Relaxed structures from a DFT study of interstitial H in amorphous In-Ga-Zn oxide (In:Ga:Zn = 2:2:1)

They can include metastable forms and reference structures, such as a clean host or a free molecule. Learned potentials proposed many of the starting structures, and made any amorphous part.

A periodic cell (Ga28HIn28O98Zn14, charge -1), relaxed in HSE06:
169
Lattice="12.9176 0 0 0 12.9176 0 0 0 12.9176" pbc="T T T"
O 7.621 7.862 0.027
O 4.916 0.807 0.121
O 0.807 11.448 0.241
Ga 8.556 11.576 0.214
Ga 1.382 6.803 0.404
In 1.107 0.571 0.502
Ga 9.153 3.457 0.455
O 3.864 3.784 0.58
In 4.375 5.847 0.658
In 9.102 6.53 0.708
O 0.883 2.615 0.752
O 1.918 8.539 0.752
Ga 11.796 11.095 0.893
O 7.676 0.035 1.049
In 12.182 3.971 1.04
O 11.877 0.085 1.14
O 10.683 2.379 1.068
O 12.557 6.298 1.099
O 9.926 10.724 1.1
Ga 3.727 9.343 1.308
O 10.149 4.818 1.442
O 7.676 2.809 1.511
O 4.87 7.806 1.485
O 4.751 11.113 1.456
Ga 6.668 7.98 1.612
O 2.377 5.788 1.702
Zn 4.131 0.147 1.777
In 2.332 3.593 1.937
O 7.529 6.411 2.234
O 10.161 7.672 2.248
O 2.284 0.441 2.267
Zn 1.123 9.246 2.448
Zn 9.329 9.397 2.352
O 7.363 9.391 2.531
O 12.39 10.249 2.467
In 6.925 4.308 2.735
O 5.054 5.109 2.735
Ga 11.752 6.924 2.731
O 0.448 4.275 2.787
In 7.465 1.079 2.85
O 2.903 9.77 2.897
In 11.318 1.188 2.952
In 6.077 10.985 3.035
O 5.472 0.385 3.143
O 9.386 0.594 3.446
Zn 10.079 4.535 3.356
O 0.319 7.719 3.622
O 3.155 2.65 3.72
In 1.611 6.059 3.808
Ga 1.984 1.2 3.912
O 10.989 2.986 3.917
O 9.843 10.444 3.958
O 11.472 5.702 4.118
Zn 8.109 6.802 4.097
O 3.328 7.166 4.132
Ga 11.744 10.69 4.106
O 0.246 1.78 4.224
O 6.811 2.633 4.206
O 8.366 4.785 4.204
Ga 4.817 6.148 4.239
Zn 4.978 1.843 4.31
O 7.367 11.881 4.394
Ga 12.635 3.697 4.485
Ga 9.174 12.103 4.534
O 11.867 12.489 4.458
O 6.244 7.228 4.649
O 5.252 10.159 4.74
In 3.474 9.157 4.808
O 1.376 4.438 5.125
O 9.376 7.427 5.312
O 1.882 0.353 5.572
O 11.71 9.657 5.609
O 1.666 9.773 5.579
Zn 3.138 3.603 5.707
Ga 12.908 0.442 5.8
In 8.167 3.433 5.795
O 4.5 5.094 5.755
In 9.461 9.368 5.779
Zn 10.575 5.931 5.925
In 0.22 8.197 6.031
H 4.449 12.281 5.997
O 4.357 1.992 6.123
In 6.149 11.424 6.168
O 1.632 6.721 6.337
Ga 6.216 7.971 6.322
O 9.57 11.761 6.271
O 11.955 4.155 6.351
O 9.523 2.051 6.524
O 7.41 9.368 6.611
O 6.921 0.414 6.765
O 4.435 8.381 6.775
O 9.262 4.841 7.001
In 3.323 0.339 7.153
O 12.257 1.494 7.212
O 6.542 3.533 7.179
O 11.763 6.944 7.195
Ga 1.342 10.598 7.202
O 0.025 11.896 7.163
Ga 5.847 1.839 7.305
Ga 10.973 2.909 7.306
In 0.756 4.981 7.286
Ga 5.519 5.068 7.297
O 6.796 6.433 7.287
Zn 11.152 11.114 7.373
O 2.445 3.73 7.531
In 8.946 0.339 7.652
In 3.186 7.014 7.75
O 10.072 9.523 7.811
O 0.744 9.052 7.993
O 2.785 11.349 7.987
O 5.769 10.949 8.197
Ga 8.277 5.742 8.269
Ga 10.674 7.854 8.344
O 4.812 1.018 8.596
O 4.596 5.797 8.694
In 7.986 9.431 8.691
O 8.98 7.345 8.774
O 10.719 12.452 8.825
O 1.963 1.046 8.885
O 8.175 11.517 8.867
In 12.618 0.378 9.009
O 7.823 1.423 9.036
O 1.663 6.226 8.985
In 4.13 10.171 9.039
Ga 2.057 2.923 9.104
O 10.532 3.161 9.105
O 0.359 3.716 9.191
In 6.418 12.712 9.26
O 7.757 4.683 9.712
In 0.652 7.859 9.709
O 3.728 8.275 9.721
Zn 8.694 2.901 9.848
O 11.572 8.174 9.908
Zn 5.352 7.014 10.115
O 6.578 8.636 10.081
Zn 9.549 11.654 10.182
O 0.8 11.927 10.23
Ga 11.924 3.268 10.328
Ga 2.469 12.779 10.322
O 3.932 11.675 10.522
O 2.898 3.599 10.574
Zn 2.239 5.397 10.722
O 12.122 1.475 10.837
O 9.115 9.639 10.767
O 1.547 9.269 10.914
O 6.615 12.692 11.249
Ga 6.856 4.665 11.37
Ga 10.664 8.864 11.376
O 6.035 2.998 11.532
O 0.662 6.502 11.528
Ga 0.583 10.663 11.544
Ga 3.078 8.478 11.553
Ga 7.5 9.064 11.616
O 5.614 5.945 11.732
O 2.442 0.931 11.807
O 8.955 2.287 11.86
O 11.621 4.196 11.878
O 9.672 12.366 11.894
In 3.996 2.44 11.951
Zn 11.774 6.113 11.975
O 3.063 6.691 12.074
O 11.807 10.118 12.093
O 10.349 7.292 12.175
In 5.204 11.577 12.308
In 10.74 1.1 12.351
O 4.176 9.618 12.402
In 7.001 1.405 12.46
O 8.201 4.873 12.614
O 7.113 10.527 12.63

A periodic cell (Ga28HIn28O98Zn14, charge -1), relaxed in r2SCAN:
169
Lattice="12.9176 0 0 0 12.9176 0 0 0 12.9176" pbc="T T T"
O 7.764 7.918 0.035
O 4.941 0.847 0.15
O 0.858 11.403 0.238
Ga 8.527 11.569 0.225
Ga 9.297 3.529 0.364
In 1.104 0.552 0.515
O 3.865 3.82 0.579
Ga 1.344 6.726 0.612
In 4.369 5.89 0.655
In 9.281 6.606 0.689
O 0.886 2.609 0.772
In 12.336 4.227 0.853
O 1.901 8.483 0.854
Ga 11.797 11.089 0.938
O 10.773 2.441 1.055
O 9.903 10.745 1.136
O 7.622 12.903 1.104
O 11.903 0.071 1.157
Ga 3.691 9.366 1.277
O 10.248 4.876 1.436
O 12.56 6.511 1.397
O 4.908 7.87 1.394
O 4.721 11.151 1.423
O 7.774 2.82 1.458
Ga 6.713 8.009 1.58
Zn 4.127 0.189 1.784
O 2.465 5.797 1.861
In 2.34 3.599 1.959
O 7.59 6.462 2.208
O 2.291 0.439 2.292
O 10.108 7.724 2.403
Zn 9.275 9.454 2.39
Zn 1.151 9.241 2.513
O 12.416 10.237 2.506
O 7.314 9.43 2.572
In 7.007 4.359 2.651
O 5.117 5.16 2.705
O 0.457 4.299 2.803
In 7.529 1.116 2.867
In 11.386 1.33 2.898
Ga 11.738 7.054 2.93
O 2.944 9.801 2.901
In 6.077 11.109 2.992
O 5.498 0.419 3.137
Zn 10.164 4.591 3.338
O 9.48 0.656 3.391
O 3.203 2.654 3.758
O 0.351 7.797 3.827
Ga 2.009 1.22 3.925
In 1.631 6.069 3.891
O 10.979 3.035 4.035
O 9.915 10.471 3.967
Zn 8.167 6.848 4.062
O 0.262 1.79 4.225
O 6.847 2.689 4.172
O 8.425 4.838 4.167
O 11.512 5.744 4.249
Ga 4.84 6.169 4.219
O 3.356 7.219 4.219
Ga 11.82 10.694 4.157
Zn 5.047 1.874 4.325
O 7.497 11.915 4.308
Ga 12.647 3.747 4.508
Ga 9.319 12.18 4.503
O 11.855 12.497 4.507
O 6.249 7.291 4.644
In 3.521 9.242 4.819
O 5.097 10.581 4.784
O 1.404 4.396 5.18
O 9.369 7.401 5.39
O 1.634 9.852 5.475
O 1.91 0.366 5.597
Zn 3.19 3.57 5.699
O 4.523 5.058 5.705
In 9.466 9.371 5.726
O 11.729 9.712 5.711
Ga 12.913 0.456 5.803
In 8.185 3.506 5.768
Zn 10.632 5.955 6.04
In 0.28 8.218 6.015
O 4.449 1.905 6.144
In 6.438 11.376 6.132
Ga 6.211 7.958 6.347
O 9.53 11.82 6.272
O 11.967 4.193 6.442
O 1.619 6.657 6.408
O 9.498 2.06 6.503
O 7.395 9.393 6.543
O 6.888 0.409 6.685
O 4.454 8.501 6.821
O 9.283 4.873 7.046
Ga 1.453 10.655 7.123
O 12.271 1.474 7.223
O 6.538 3.6 7.151
O 0.062 11.867 7.218
In 3.205 0.612 7.266
Ga 10.973 2.877 7.29
Ga 5.482 5.112 7.287
O 6.8 6.458 7.305
O 11.784 7.14 7.297
Zn 11.123 11.145 7.347
Ga 5.981 1.869 7.444
In 0.834 4.884 7.363
O 2.436 3.469 7.532
In 8.902 0.386 7.669
O 2.986 11.451 7.699
O 9.911 9.619 7.762
In 3.08 7.191 7.856
O 1.297 8.974 7.964
O 5.846 10.959 8.133
Ga 8.283 5.777 8.302
Ga 10.586 8.009 8.379
O 4.781 1.078 8.641
O 4.546 5.881 8.65
In 7.913 9.531 8.686
O 10.704 12.457 8.826
O 7.583 1.556 8.89
O 8.954 7.388 8.858
In 4.154 10.157 8.869
O 8.152 11.631 8.924
In 12.638 0.302 9.042
O 1.908 0.99 8.989
O 10.464 2.987 9.084
O 1.669 6.162 9.127
Ga 2.031 2.872 9.209
O 0.337 3.647 9.257
In 6.314 12.697 9.332
In 0.423 7.789 9.483
O 7.751 4.707 9.727
O 3.714 8.335 9.729
O 11.567 8.823 9.727
Zn 8.613 2.895 9.853
H 12.075 6.27 9.852
Zn 5.308 7.03 10.109
O 6.532 8.683 10.076
Zn 9.583 11.646 10.207
O 0.896 11.748 10.202
Ga 11.831 3.173 10.319
O 4.043 11.696 10.388
Ga 2.493 12.705 10.395
O 2.967 3.568 10.58
O 9.095 9.676 10.779
O 12.169 1.398 10.866
Zn 2.136 5.285 10.908
O 1.258 8.923 11.044
O 6.648 12.742 11.3
Ga 6.891 4.729 11.41
Zn 11.818 5.962 11.419
Ga 10.686 8.921 11.366
Ga 2.976 8.453 11.514
O 6.078 3.055 11.569
Ga 7.497 9.075 11.601
Ga 0.57 10.541 11.572
O 5.633 6.018 11.739
O 2.485 0.874 11.848
O 8.965 2.285 11.822
O 11.28 4.106 11.805
O 9.629 12.39 11.912
In 4.037 2.444 11.973
O 2.977 6.698 12.078
O 10.595 7.285 12.112
O 0.673 5.487 12.248
O 11.754 10.2 12.151
In 5.191 11.593 12.3
In 10.759 1.089 12.393
O 3.965 9.715 12.356
In 7.038 1.463 12.544
O 8.261 4.947 12.628
O 7.066 10.514 12.64

A periodic cell (Ga28HIn28O98Zn14, charge -1), relaxed in HSE06:
169
Lattice="12.9176 0 0 0 12.9176 0 0 0 12.9176" pbc="T T T"
O 4.938 0.844 0.138
O 7.777 7.933 0.051
O 0.84 11.431 0.237
Ga 8.548 11.597 0.214
Ga 9.286 3.531 0.363
In 1.106 0.563 0.551
O 3.85 3.823 0.587
Ga 1.349 6.725 0.617
In 4.365 5.884 0.65
In 9.287 6.604 0.682
O 0.875 2.611 0.803
In 12.336 4.228 0.855
O 1.909 8.479 0.855
Ga 11.8 11.104 0.947
O 7.673 0.056 1.049
O 10.746 2.43 1.048
O 11.902 0.088 1.167
O 9.905 10.78 1.15
Ga 3.706 9.345 1.284
O 10.256 4.875 1.422
O 12.575 6.505 1.408
O 4.92 7.851 1.392
O 4.749 11.142 1.435
O 7.765 2.863 1.459
Ga 6.721 7.994 1.587
Zn 4.154 0.179 1.787
O 2.468 5.792 1.857
In 2.332 3.603 1.963
O 7.603 6.453 2.207
O 2.313 0.439 2.301
O 10.125 7.742 2.36
Zn 9.27 9.463 2.384
Zn 1.156 9.249 2.513
O 12.425 10.258 2.514
O 7.303 9.425 2.568
In 7.005 4.371 2.667
O 5.128 5.168 2.706
In 7.532 1.157 2.812
O 0.459 4.309 2.801
In 11.353 1.309 2.902
Ga 11.729 7.053 2.922
O 2.963 9.769 2.908
In 6.052 11.076 3.038
O 5.543 0.41 3.13
Zn 10.163 4.58 3.327
O 9.439 0.64 3.407
O 3.198 2.653 3.752
O 0.343 7.786 3.832
Ga 2.008 1.218 3.929
In 1.61 6.068 3.858
O 10.992 3.023 4.007
O 9.91 10.465 3.978
Zn 8.14 6.834 4.078
O 0.268 1.795 4.229
O 6.853 2.685 4.164
O 8.425 4.824 4.172
O 11.488 5.746 4.233
Ga 4.827 6.157 4.227
O 3.336 7.19 4.23
Ga 11.808 10.708 4.16
Zn 5.054 1.868 4.315
O 7.468 11.816 4.364
Ga 12.655 3.734 4.5
Ga 9.263 12.155 4.503
O 11.869 12.509 4.492
O 6.236 7.276 4.654
In 3.512 9.206 4.83
O 5.064 10.564 4.813
O 1.402 4.425 5.165
O 9.362 7.426 5.363
O 1.642 9.831 5.481
O 1.909 0.375 5.602
Zn 3.181 3.579 5.693
O 4.54 5.039 5.707
In 9.468 9.375 5.737
O 11.737 9.715 5.704
Ga 12.914 0.463 5.798
In 8.181 3.505 5.772
Zn 10.617 5.971 6.02
In 0.282 8.215 6.019
O 4.437 1.875 6.133
In 6.406 11.329 6.172
O 9.549 11.828 6.265
O 11.983 4.175 6.426
Ga 6.205 7.938 6.359
O 9.488 2.068 6.509
O 1.612 6.666 6.458
O 7.387 9.371 6.581
O 6.876 0.364 6.708
O 4.445 8.452 6.795
O 9.275 4.878 7.03
O 6.53 3.571 7.141
Ga 1.441 10.656 7.112
O 12.263 1.468 7.222
O 0.063 11.875 7.209
In 3.198 0.598 7.273
Ga 10.976 2.877 7.278
Ga 5.49 5.098 7.292
O 6.808 6.438 7.303
O 11.77 7.14 7.266
Zn 11.128 11.145 7.338
Ga 5.961 1.843 7.409
In 0.832 4.892 7.351
O 2.431 3.493 7.526
In 8.905 0.373 7.651
O 2.967 11.451 7.701
O 9.922 9.606 7.76
In 3.093 7.183 7.871
O 1.262 8.996 7.965
O 5.802 10.954 8.163
Ga 8.293 5.771 8.301
Ga 10.608 8.002 8.379
O 4.79 1.052 8.621
O 4.564 5.888 8.647
In 7.937 9.498 8.701
O 8.976 7.376 8.848
O 10.697 12.46 8.811
O 7.615 1.529 8.885
In 4.107 10.206 8.924
O 8.15 11.597 8.904
In 12.621 0.307 9.032
O 1.909 1.008 8.991
O 10.476 3.021 9.067
Ga 2.034 2.889 9.199
O 0.346 3.668 9.248
O 1.684 6.192 9.152
In 6.343 12.695 9.299
In 0.453 7.817 9.498
O 7.747 4.702 9.719
O 3.723 8.362 9.734
O 11.578 8.81 9.732
Zn 8.626 2.895 9.83
H 12.106 6.295 9.846
Zn 5.322 7.036 10.117
O 6.573 8.663 10.093
Zn 9.581 11.64 10.191
O 0.864 11.787 10.219
Ga 11.84 3.186 10.302
O 3.971 11.698 10.44
Ga 2.455 12.744 10.425
O 2.968 3.563 10.581
O 12.141 1.408 10.839
O 9.115 9.67 10.784
Zn 2.141 5.29 10.913
O 1.28 8.965 11.042
O 6.604 12.742 11.268
Ga 6.897 4.726 11.409
Zn 11.827 5.964 11.426
Ga 10.702 8.916 11.369
Ga 2.983 8.463 11.526
O 6.067 3.06 11.578
Ga 7.518 9.086 11.616
Ga 0.559 10.565 11.577
O 5.636 6.006 11.745
O 8.956 2.294 11.813
O 11.312 4.101 11.801
O 2.459 0.909 11.874
O 9.65 12.4 11.893
In 4.03 2.454 11.988
O 2.989 6.709 12.081
O 10.599 7.284 12.112
O 11.76 10.188 12.17
O 0.683 5.494 12.258
In 5.192 11.593 12.306
In 10.755 1.107 12.379
O 3.988 9.708 12.374
In 7.034 1.458 12.486
O 8.282 4.957 12.604
O 7.092 10.547 12.622
